Relaxed surfaces of ZnGeN2 (I-42d)

Miller indices refer to the conventional cell with roughly a = 4.5 Å, c = 8.8 Å. A slab's termination, or an adsorbate's site, needn't be the most stable one. Unless it was free, the lattice is the bulk crystal's, which may come from another functional.

A (110) slab (8 Ge, 16 N and 8 Zn atoms), relaxed in r2SCAN+rVV10:
32
Lattice="5.416 0 0 -1.609 5.1715 0 0 0 25.3824" pbc="T T F"
N -0.74 4.468 6.868
Zn 2.555 0.098 7.207
N 2.873 2.009 7.183
Ge 4.49 2.785 7.297
N 0.164 1.97 8.548
Zn 3.811 5.152 8.593
Ge 1.917 2.578 8.66
N 1.943 4.427 8.78
N 2.727 1.839 10.186
Zn 4.618 2.554 10.307
Ge 1.116 5.152 10.288
N -0.654 4.577 10.369
N 2.055 4.583 11.788
Zn 1.919 2.563 11.891
Ge -1.588 5.137 11.877
N 0.032 1.824 11.994
N -0.772 4.41 13.388
Ge -0.784 2.551 13.505
Zn 1.115 5.149 13.491
N 2.86 1.998 13.595
N 0.151 1.991 15.013
Ge 1.92 2.566 15.094
Zn 3.813 5.14 15.075
N 1.922 4.425 15.196
N 2.747 1.841 16.602
Ge 1.113 5.163 16.722
Zn 4.616 2.567 16.789
N -0.64 4.555 16.834
Ge 5.294 0.199 18.086
Zn 1.75 2.684 18.175
N 2.068 4.594 18.2
N 0.064 1.882 18.515

A (102) slab (14 Ge, 28 N and 14 Zn atoms), relaxed in r2SCAN+rVV10:
56
Lattice="4.5408 0 0 0 12.5925 0 0 0 23.577" pbc="T T F"
N 3.444 1.661 6.86
N 3.595 4.694 7.007
N 3.27 10.979 7.013
N 3.442 7.728 7.176
Zn 4.376 9.47 7.24
Zn 4.304 12.567 7.163
Ge 4.349 3.073 7.286
Ge 4.377 6.24 7.379
Zn 2.294 1.465 8.547
Ge 2.318 10.964 8.542
Zn 2.282 4.63 8.646
N 1.212 6.308 8.561
Ge 2.289 7.84 8.62
N 1.293 9.373 8.612
N 1.051 3.085 8.66
N 1.155 12.422 8.702
N 3.408 10.998 10.121
N 3.575 1.44 10.2
N 3.29 7.74 10.208
Zn 0.021 9.355 10.202
Ge 0.031 12.447 10.199
Ge 0.039 2.987 10.251
N 3.45 4.481 10.314
Zn 0.02 6.174 10.276
N 1.172 3.057 11.711
Zn 2.309 1.354 11.789
Ge 2.31 4.515 11.793
N 1.33 6.106 11.789
Ge 2.31 7.698 11.784
Zn 2.309 10.859 11.788
N 1.009 12.402 11.789
N 1.172 9.156 11.866
Zn 0.02 6.038 13.301
N 3.45 7.732 13.263
Ge 0.039 9.225 13.326
Zn 0.021 2.858 13.375
N 3.29 4.472 13.369
N 3.575 10.772 13.377
Ge 0.031 12.358 13.378
N 3.408 1.215 13.456
Zn 2.282 7.582 14.931
N 1.051 9.128 14.917
N 1.155 12.383 14.875
Ge 2.318 1.249 15.035
N 1.293 2.839 14.966
Ge 2.289 4.372 14.957
N 1.212 5.905 15.016
Zn 2.294 10.747 15.03
Ge 4.377 5.973 16.198
Zn 4.376 2.742 16.337
Ge 4.349 9.139 16.291
N 3.442 4.484 16.401
Zn 4.304 12.238 16.414
N 3.27 1.233 16.564
N 3.595 7.518 16.571
N 3.444 10.551 16.717

A (116) slab (16 Ge, 32 N and 16 Zn atoms), relaxed in r2SCAN+rVV10 with the first 32 atoms held:
64
Lattice="6.4217 0 0 0 10.574 0 0 0 23.5843" pbc="T T F"
Ge 1.605 1.236 9.619
Zn 4.816 1.236 9.619
Ge 0 6.523 9.619
Zn 3.211 6.523 9.619
N 4.714 3.242 9.908
N 3.313 8.529 9.908
N 1.708 3.055 9.992
N 6.319 8.342 9.992
Zn 0 3.598 10.943
Ge 3.211 3.598 10.943
Zn 1.605 8.885 10.943
Ge 4.816 8.885 10.943
N 1.503 0.317 11.232
N 0.102 5.604 11.232
N 4.918 0.13 11.317
N 3.109 5.417 11.317
Ge 0 0.673 12.268
Zn 3.211 0.673 12.268
Ge 1.605 5.96 12.268
Zn 4.816 5.96 12.268
N 6.319 2.492 12.641
N 3.313 2.679 12.557
N 1.708 7.779 12.641
N 4.714 7.966 12.557
Zn 1.605 3.035 13.592
Ge 4.816 3.035 13.592
Zn 0 8.322 13.592
Ge 3.211 8.322 13.592
N 1.503 5.041 13.881
N 0.102 10.328 13.881
N 4.918 4.854 13.965
N 3.109 10.141 13.965
Ge 0.45 1.935 7
Ge 1.155 7.222 7
Zn 3.062 1.992 7.226
N 3.336 3.828 7.196
Zn 4.965 7.279 7.226
N 4.691 9.115 7.196
N 6.327 3.603 7.36
N 1.7 8.89 7.36
Zn 1.642 4.255 8.107
Zn 6.385 9.542 8.107
Ge 4.805 4.118 8.205
Ge 3.222 9.405 8.205
N 0.093 0.901 8.6
N 1.513 6.188 8.6
N 3.114 0.669 8.652
N 4.913 5.956 8.652
Ge 1.577 0.114 14.89
Zn 4.831 0.183 14.92
Ge 0.029 5.401 14.89
Zn 3.196 5.47 14.92
N 1.708 1.86 15.348
N 4.655 2.203 15.306
N 6.319 7.147 15.348
N 3.372 7.49 15.306
Zn 6.411 2.461 16.041
Zn 1.616 7.748 16.041
N 2.168 4.283 16.346
N 5.859 9.57 16.346
N 0.93 4.228 16.37
N 0.676 9.515 16.37
Ge 3.128 2.309 16.61
Ge 4.899 7.596 16.61

A (111) slab (14 Ge, 28 N and 14 Zn atoms), relaxed in r2SCAN+rVV10 with the first 21 atoms held:
56
Lattice="6.4217 0 0 -3.2108 9.2954 0 0 0 24.2055" pbc="T T F"
N -0.102 0.433 10.175
Zn 1.605 1.492 10.456
Ge 4.816 1.492 10.456
N -1.708 7.198 10.736
N 1.708 7.128 10.928
Zn 0 8.186 11.209
Ge 3.211 8.186 11.209
N 0.102 4.597 11.49
N 3.109 4.527 11.682
Zn -1.605 5.585 11.962
Ge 1.605 5.585 11.962
N 4.714 1.996 12.243
N 1.708 1.925 12.435
Zn 0 2.984 12.716
Ge 3.211 2.984 12.716
N 3.313 8.69 12.996
N -0.102 8.62 13.188
Ge 1.605 0.383 13.469
Zn 4.816 0.383 13.469
N 1.503 6.089 13.75
N -1.503 6.019 13.942
N 0.07 1.754 6.873
N 3.114 1.601 7.255
Zn 4.839 2.36 7.526
Ge 1.533 2.338 7.619
Zn -3.159 9.197 7.627
N -1.484 8.278 7.937
N 1.553 8.407 7.868
Ge 0.005 9.286 8.189
N -0.11 5.66 8.672
N 3.284 5.786 8.656
Zn 1.577 6.658 8.669
Ge -1.594 6.715 8.87
N 1.511 3.17 9.261
N 4.915 3.05 9.452
Zn 3.238 4.142 9.634
Ge -0.02 4.154 9.651
N 3.294 0.531 10.048
Ge 0.016 7.079 14.224
Zn 3.184 7.086 14.2
N 3.3 3.493 14.528
N -0.1 3.433 14.758
Zn 1.606 4.486 15.009
Ge 4.791 4.495 14.99
N 1.487 0.897 15.357
Ge -0.084 1.816 15.54
Zn 3.218 1.837 15.546
N 4.866 0.805 15.611
N 0.072 7.574 16.042
N 3.051 7.525 16.343
Zn -1.668 8.387 16.251
N 4.687 4.943 16.783
Ge 3.1 5.792 16.948
N 1.642 4.819 17.04
Zn 0.007 5.789 17.003
Ge 1.48 8.574 16.953
